Relaxed crystal structures

Li3SbS3 (Pna21), relaxed in r2SCAN:
{"group": "Pna2_1", "cell": {"a": 8.006, "b": 6.796, "c": 10.133}, "sites": [["Li", "4a", 0.0607, 0.0445, 0], ["Li", "4a", 0.0886, 0.3457, 0.4573], ["Li", "4a", 0.244, 0.3749, 0.1578], ["Sb", "4a", 0.2365, 0.3947, 0.774], ["S", "4a", 0.0376, 0.1391, 0.2648], ["S", "4a", 0.16, 0.6963, 0.4569], ["S", "4a", 0.178, 0.7043, 0.0808]]}

Li3SbS4 (Pmn21), relaxed in r2SCAN:
{"group": "Pmn2_1", "cell": {"a": 7.969, "b": 6.86, "c": 6.424}, "sites": [["Li", "4b", 0.2462, 0.3263, 0], ["Li", "2a", 0, 0.1552, 0.4949], ["Sb", "2a", 0, 0.8279, 0.0027], ["S", "4b", 0.2406, 0.6666, 0.8818], ["S", "2a", 0, 0.1493, 0.8795], ["S", "2a", 0, 0.8201, 0.3682]]}

Li3SbS4 (P3121), relaxed in r2SCAN:
{"group": "P3_121", "cell": {"a": 6.317, "c": 15.103}, "sites": [["Sb", "3a", 0.6208, 0, "1/3"], ["Li", "3b", 0.5602, 0, "5/6"], ["Li", "6c", 0.6565, 0.0307, 0.5838], ["S", "6c", 0.4131, 0.0383, 0.4557], ["S", "6c", 1.003, 0.3467, 0.3059]]}

Li3SbS4 (I-42m), relaxed in r2SCAN:
{"group": "I-42m", "cell": {"a": 5.653, "c": 10.912}, "sites": [["Sb", "2a", 0, 0, 0], ["Li", "2b", 0, 0, 0.5], ["Li", "4d", 0, 0.5, 0.25], ["S", "8i", 0.2389, 0.2389, 0.1254]]}

Li3SbS4 (P-43n), relaxed in r2SCAN:
{"group": "P-43n", "cell": {"a": 7.009}, "sites": [["Li", "6c", 0.25, 0.5, 0], ["Sb", "2a", 0, 0, 0], ["S", "8e", 0.1929, 0.1929, 0.1929]]}

Li3SbS4 (R3c), relaxed in r2SCAN:
{"group": "R3c", "cell": {"a": 9.777, "c": 12.556}, "sites": [["S", "6a", 0, 0, 0], ["Sb", "6a", 0, 0, 0.1873], ["S", "18b", 0.9762, 0.7613, 0.2455], ["Li", "18b", 0.2295, 0.9756, 0.9393]]}

Li3SbS4 (Pmn21), relaxed in PBEsol:
{"group": "Pmn2_1", "cell": {"a": 7.927, "b": 6.813, "c": 6.366}, "sites": [["Li", "4b", 0.2454, 0.3255, 0], ["Li", "2a", 0, 0.155, 0.4933], ["Sb", "2a", 0, 0.8273, 0.0028], ["S", "4b", 0.2426, 0.6646, 0.8812], ["S", "2a", 0, 0.1514, 0.8777], ["S", "2a", 0, 0.8189, 0.3726]]}

Li3SbS4 (R3c), relaxed in PBEsol:
{"group": "R3c", "cell": {"a": 9.681, "c": 12.453}, "sites": [["S", "6a", 0, 0, 0], ["Sb", "6a", 0, 0, 0.1895], ["S", "18b", 0.9731, 0.7571, 0.248], ["Li", "18b", 0.2328, 0.9797, 0.9415]]}

Li3SbS4 (P-42m), relaxed in r2SCAN:
{"group": "P-42m", "cell": {"a": 6.12, "c": 4.467}, "sites": [["Sb", "1a", 0, 0, 0], ["Li", "1b", 0.5, 0.5, 0.5], ["Li", "2f", 0.5, 0, 0.5], ["S", "4n", 0.2413, 0.2413, 0.2414]]}

Li3SbS4 (P-43m), relaxed in r2SCAN:
{"group": "P-43m", "cell": {"a": 5.576}, "sites": [["Sb", "1a", 0, 0, 0], ["Li", "3c", 0, 0.5, 0.5], ["S", "4e", 0.2437, 0.2437, 0.2437]]}

Li3SbS4 (P-421c), relaxed in r2SCAN:
{"group": "P-42_1c", "cell": {"a": 7.179, "c": 6.378}, "sites": [["Sb", "2a", 0, 0, 0], ["Li", "2b", 0, 0, 0.5], ["Li", "4d", 0, 0.5, 0.006], ["S", "8e", 0.2286, 0.121, 0.2239]]}

Li4Sb2S7 (C2), relaxed in r2SCAN:
{"group": "C2", "cell": {"a": 11.952, "b": 5.843, "c": 9.136, "beta": 104.17}, "sites": [["Li", "4c", 0.3059, 0, 0.8631], ["Sb", "4c", 0.5849, 0.021, 0.7229], ["Li", "4c", 0.8595, -0.0167, 0.5681], ["S", "4c", 0.1547, 0.2572, 0.909], ["S", "4c", 0.444, 0.2465, 0.7795], ["S", "4c", 0.7256, 0.2405, 0.6479], ["S", "2b", 0, 0.2712, 0.5]]}

Li7Sb3S11 (P1), relaxed in r2SCAN:
{"group": "P1", "cell": {"a": 6.696, "b": 5.823, "c": 14.673, "alpha": 90.46, "beta": 72.62, "gamma": 64.24}, "sites": [["Li", "1a", 0, 0, 0], ["Li", "1a", 0.5318, 0.7349, 0.0856], ["Sb", "1a", 0.0557, 0.5147, 0.185], ["Li", "1a", 0.5845, 0.223, 0.2764], ["Li", "1a", 0.7745, 0.6086, 0.4496], ["Sb", "1a", 0.3183, 0.3426, 0.5433], ["Li", "1a", 0.8801, 0.0732, 0.624], ["Li", "1a", 0.4105, 0.8097, 0.7114], ["Li", "1a", 0.9469, 0.5402, 0.8133], ["Sb", "1a", 0.4839, 0.288, 0.8972], ["S", "1a", 0.2702, 0.156, 0.0368], ["S", "1a", 0.7919, 0.8609, 0.1328], ["S", "1a", 0.3299, 0.6011, 0.2195], ["S", "1a", 0.9021, 0.3103, 0.2954], ["S", "1a", 0.5074, 0.0115, 0.4123], ["S", "1a", 0.0415, 0.7027, 0.5061], ["S", "1a", 0.5913, 0.443, 0.5836], ["S", "1a", 0.1263, 0.2049, 0.6797], ["S", "1a", 0.6765, 0.9375, 0.7737], ["S", "1a", 0.2122, 0.6592, 0.8619], ["S", "1a", 0.7451, 0.3798, 0.9476]]}
